Relaxed surfaces of AgAu7 (Fm-3m)

Miller indices refer to the conventional cell with roughly a = 8.3 Å. A slab's termination, or an adsorbate's site, needn't be the most stable one. Unless it was free, the lattice is the bulk crystal's, which may come from another functional.

A (111) slab (2 Ag and 14 Au atoms), relaxed in RPBE with the first 8 atoms held:
16
Lattice="5.9369 0 0 -2.9685 5.1415 0 0 0 21.6712" pbc="T T F"
Au 1.478 0.853 5.937
Au 4.459 0.853 5.937
Au 2.968 3.435 5.937
Au 0 3.428 5.955
Ag 0 0 8.374
Au 2.968 0 8.374
Au -1.484 2.571 8.374
Au 1.484 2.571 8.374
Au 0 1.72 10.766
Au 2.968 1.714 10.752
Au -1.479 4.281 10.766
Au 1.479 4.281 10.766
Au 1.486 0.858 13.184
Au 4.451 0.858 13.184
Au 2.968 3.425 13.184
Ag 0 3.428 13.283

A (111) slab with H added as an adsorbate (2 Ag, 14 Au and 1 H atoms), relaxed in RPBE with the first 8 atoms held:
17
Lattice="5.9369 0 0 -2.9685 5.1415 0 0 0 21.6712" pbc="T T F"
Au 1.478 0.853 5.937
Au 4.459 0.853 5.937
Au 2.968 3.435 5.937
Au 0 3.428 5.955
Ag 0 0 8.374
Au 2.968 0 8.374
Au -1.484 2.571 8.374
Au 1.484 2.571 8.374
Au 2.967 1.713 10.733
Au -1.478 4.288 10.756
Au 1.476 4.288 10.756
Au -0.001 1.724 10.859
Au 2.969 3.42 13.128
Au 1.415 0.875 13.333
Au 4.519 0.874 13.334
Ag -0.001 3.449 13.333
H 2.967 0.387 14.134

A (111) slab with H added as an adsorbate (2 Ag, 14 Au and 1 H atoms), relaxed in RPBE with the first 8 atoms held:
17
Lattice="5.9369 0 0 -2.9685 5.1415 0 0 0 21.6712" pbc="T T F"
Au 1.478 0.853 5.937
Au 4.459 0.853 5.937
Au 2.968 3.435 5.937
Au 0 3.428 5.955
Ag 0 0 8.374
Au 2.968 0 8.374
Au -1.484 2.571 8.374
Au 1.484 2.571 8.374
Au 0 1.718 10.77
Au 2.968 1.714 10.804
Au -1.48 4.282 10.77
Au 1.48 4.282 10.77
Au 1.536 0.887 13.314
Au 4.401 0.887 13.314
Ag 0 3.428 13.255
Au 2.968 3.368 13.314
H 0 0 13.977

A (111) slab with H added as an adsorbate (2 Ag, 14 Au and 1 H atoms), relaxed in RPBE with the first 8 atoms held:
17
Lattice="5.9369 0 0 -2.9685 5.1415 0 0 0 21.6712" pbc="T T F"
Au 1.478 0.853 5.937
Au 4.459 0.853 5.937
Au 2.968 3.435 5.937
Au 0 3.428 5.955
Ag 0 0 8.374
Au 2.968 0 8.374
Au -1.484 2.571 8.374
Au 1.484 2.571 8.374
Au 0.001 1.709 10.776
Au 2.992 1.7 10.756
Au -1.46 4.27 10.758
Au 1.489 4.286 10.776
Au 1.517 0.835 13.163
Au 3.004 3.411 13.163
Au 4.485 0.838 13.267
Ag 0.03 3.41 13.273
H 4.488 0.837 14.867

A (111) slab with CO added as an adsorbate (2 Ag, 14 Au, 1 C and 1 O atoms), relaxed in RPBE with the first 8 atoms held:
18
Lattice="5.9369 0 0 -2.9685 5.1415 0 0 0 21.6712" pbc="T T F"
Au 1.478 0.853 5.937
Au 4.459 0.853 5.937
Au 2.968 3.435 5.937
Au 0 3.428 5.955
Ag 0 0 8.374
Au 2.968 0 8.374
Au -1.484 2.571 8.374
Au 1.484 2.571 8.374
Au 2.968 1.739 10.748
Au -1.463 4.319 10.748
Au 1.463 4.319 10.748
Au 0 1.709 10.859
Au 2.968 3.562 13.097
Ag 0 3.511 13.224
Au 1.417 0.971 13.367
Au 4.52 0.971 13.367
C 2.968 0.863 14.831
O 2.968 0.851 16.003

A (111) slab with CO added as an adsorbate (2 Ag, 14 Au, 1 C and 1 O atoms), relaxed in RPBE with the first 8 atoms held:
18
Lattice="5.9369 0 0 -2.9685 5.1415 0 0 0 21.6712" pbc="T T F"
Au 1.478 0.853 5.937
Au 4.459 0.853 5.937
Au 2.968 3.435 5.937
Au 0 3.428 5.955
Ag 0 0 8.374
Au 2.968 0 8.374
Au -1.484 2.571 8.374
Au 1.484 2.571 8.374
Au 0 1.711 10.748
Au -1.489 4.289 10.747
Au 1.489 4.289 10.747
Au 2.968 1.714 10.826
Ag 0 3.431 13.17
Au 1.537 0.89 13.287
Au 4.4 0.89 13.287
Au 2.968 3.373 13.278
C 0 0.011 14.617
O 0 0.001 15.799

A (111) slab with CO added as an adsorbate (2 Ag, 14 Au, 1 C and 1 O atoms), relaxed in RPBE with the first 8 atoms held:
18
Lattice="5.9369 0 0 -2.9685 5.1415 0 0 0 21.6712" pbc="T T F"
Au 1.478 0.853 5.937
Au 4.459 0.853 5.937
Au 2.968 3.435 5.937
Au 0 3.428 5.955
Ag 0 0 8.374
Au 2.968 0 8.374
Au -1.484 2.571 8.374
Au 1.484 2.571 8.374
Au 2.992 1.701 10.749
Au -1.468 4.276 10.727
Au -0.012 1.705 10.781
Au 1.487 4.3 10.781
Au 1.533 0.826 13.123
Au 3.019 3.402 13.123
Ag 0.036 3.408 13.197
Au 4.501 0.83 13.28
C 4.487 0.844 15.309
O 4.471 0.856 16.458
